Relaxed surfaces of ScC2Mo2In2 (P63/mmc)

Miller indices refer to the conventional cell with roughly a = 3.2 Å, c = 24.9 Å. A slab's termination, or an adsorbate's site, needn't be the most stable one. Unless it was free, the lattice is the bulk crystal's, which may come from another functional.

A (0001) slab (4 C, 4 In, 4 Mo and 2 Sc atoms), relaxed in RPBE:
14
Lattice="3.1932 0 0 -1.5966 2.7654 0 0 0 37.1744" pbc="T T F"
In 0 0 7.353
Mo 0 1.844 9.811
C 1.597 0.922 10.836
Sc 0 0 12.296
C 0 1.844 13.737
Mo 1.597 0.922 14.78
In 0 0 17.142
In 0 0 20.032
Mo 1.597 0.922 22.394
C 0 1.844 23.438
Sc 0 0 24.878
C 1.597 0.922 26.338
Mo 0 1.844 27.363
In 0 0 29.822

A (0001) slab with C added as an adsorbate (13 C, 12 In, 12 Mo and 6 Sc atoms), relaxed in RPBE with the first 33 atoms held:
43
Lattice="0 5.5308 0 -4.7898 2.7654 0 0 0 37.1744" pbc="T T F"
In 0 0 6.103
In -1.597 2.765 6.103
In -3.193 5.531 6.103
Mo -3.193 1.844 8.561
Mo 0 1.844 8.561
Mo -1.597 4.609 8.561
C -1.597 0.922 9.586
C -3.193 3.687 9.586
C 0 3.687 9.586
Sc 0 0 11.046
Sc -1.597 2.765 11.046
Sc -3.193 5.531 11.046
C -3.193 1.844 12.487
C 0 1.844 12.487
C -1.597 4.609 12.487
Mo -1.597 0.922 13.53
Mo -3.193 3.687 13.53
Mo 0 3.687 13.53
In 0 0 15.892
In -1.597 2.765 15.892
In -3.193 5.531 15.892
In 0 0 18.782
In -1.597 2.765 18.782
In -3.193 5.531 18.782
Mo -1.597 0.922 21.144
Mo -3.193 3.687 21.144
Mo 0 3.687 21.144
C -3.193 1.844 22.188
C 0 1.844 22.188
C -1.597 4.609 22.188
Sc 0 0 23.628
Sc -1.597 2.765 23.628
Sc -3.193 5.531 23.628
C -3.196 3.69 25.107
C -4.785 6.45 25.106
C -1.6 6.454 25.107
Mo -3.194 1.849 26.075
Mo -0.005 1.842 26.075
Mo -1.592 4.606 26.2
C -1.592 4.606 28.263
In -1.605 2.48 28.63
In -4.547 2.915 28.63
In -3.443 5.675 28.57

A (0001) slab with O added as an adsorbate (12 C, 12 In, 12 Mo, 1 O and 6 Sc atoms), relaxed in RPBE with the first 33 atoms held:
43
Lattice="0 5.5308 0 -4.7898 2.7654 0 0 0 37.1744" pbc="T T F"
In 0 0 6.103
In -1.597 2.765 6.103
In -3.193 5.531 6.103
Mo -3.193 1.844 8.561
Mo 0 1.844 8.561
Mo -1.597 4.609 8.561
C -1.597 0.922 9.586
C -3.193 3.687 9.586
C 0 3.687 9.586
Sc 0 0 11.046
Sc -1.597 2.765 11.046
Sc -3.193 5.531 11.046
C -3.193 1.844 12.487
C 0 1.844 12.487
C -1.597 4.609 12.487
Mo -1.597 0.922 13.53
Mo -3.193 3.687 13.53
Mo 0 3.687 13.53
In 0 0 15.892
In -1.597 2.765 15.892
In -3.193 5.531 15.892
In 0 0 18.782
In -1.597 2.765 18.782
In -3.193 5.531 18.782
Mo -1.597 0.922 21.144
Mo -3.193 3.687 21.144
Mo 0 3.687 21.144
C -3.193 1.844 22.188
C 0 1.844 22.188
C -1.597 4.609 22.188
Sc 0 0 23.628
Sc -1.597 2.765 23.628
Sc -3.193 5.531 23.628
C -1.597 0.922 25.095
C -3.193 3.687 25.071
C 0 3.687 25.071
Mo -3.201 1.848 26.116
Mo -4.782 4.614 26.116
Mo -1.597 4.6 26.116
In -0.004 0.002 28.507
In -1.597 2.761 28.507
In -3.19 5.533 28.507
O -1.597 0.922 29.706

A (0001) slab with O added as an adsorbate (12 C, 12 In, 12 Mo, 1 O and 6 Sc atoms), relaxed in RPBE with the first 33 atoms held:
43
Lattice="0 5.5308 0 -4.7898 2.7654 0 0 0 37.1744" pbc="T T F"
In 0 0 6.103
In -1.597 2.765 6.103
In -3.193 5.531 6.103
Mo -3.193 1.844 8.561
Mo 0 1.844 8.561
Mo -1.597 4.609 8.561
C -1.597 0.922 9.586
C -3.193 3.687 9.586
C 0 3.687 9.586
Sc 0 0 11.046
Sc -1.597 2.765 11.046
Sc -3.193 5.531 11.046
C -3.193 1.844 12.487
C 0 1.844 12.487
C -1.597 4.609 12.487
Mo -1.597 0.922 13.53
Mo -3.193 3.687 13.53
Mo 0 3.687 13.53
In 0 0 15.892
In -1.597 2.765 15.892
In -3.193 5.531 15.892
In 0 0 18.782
In -1.597 2.765 18.782
In -3.193 5.531 18.782
Mo -1.597 0.922 21.144
Mo -3.193 3.687 21.144
Mo 0 3.687 21.144
C -3.193 1.844 22.188
C 0 1.844 22.188
C -1.597 4.609 22.188
Sc 0 0 23.628
Sc -1.597 2.765 23.628
Sc -3.193 5.531 23.628
C -1.597 0.934 25.083
C -3.204 3.681 25.083
C -4.779 6.447 25.083
Mo -3.193 1.844 26.141
Mo 0 1.844 26.141
Mo -1.596 4.609 26.051
In -1.597 2.809 28.48
In -3.156 5.509 28.479
In -0.038 5.509 28.48
O -1.597 4.609 29.753
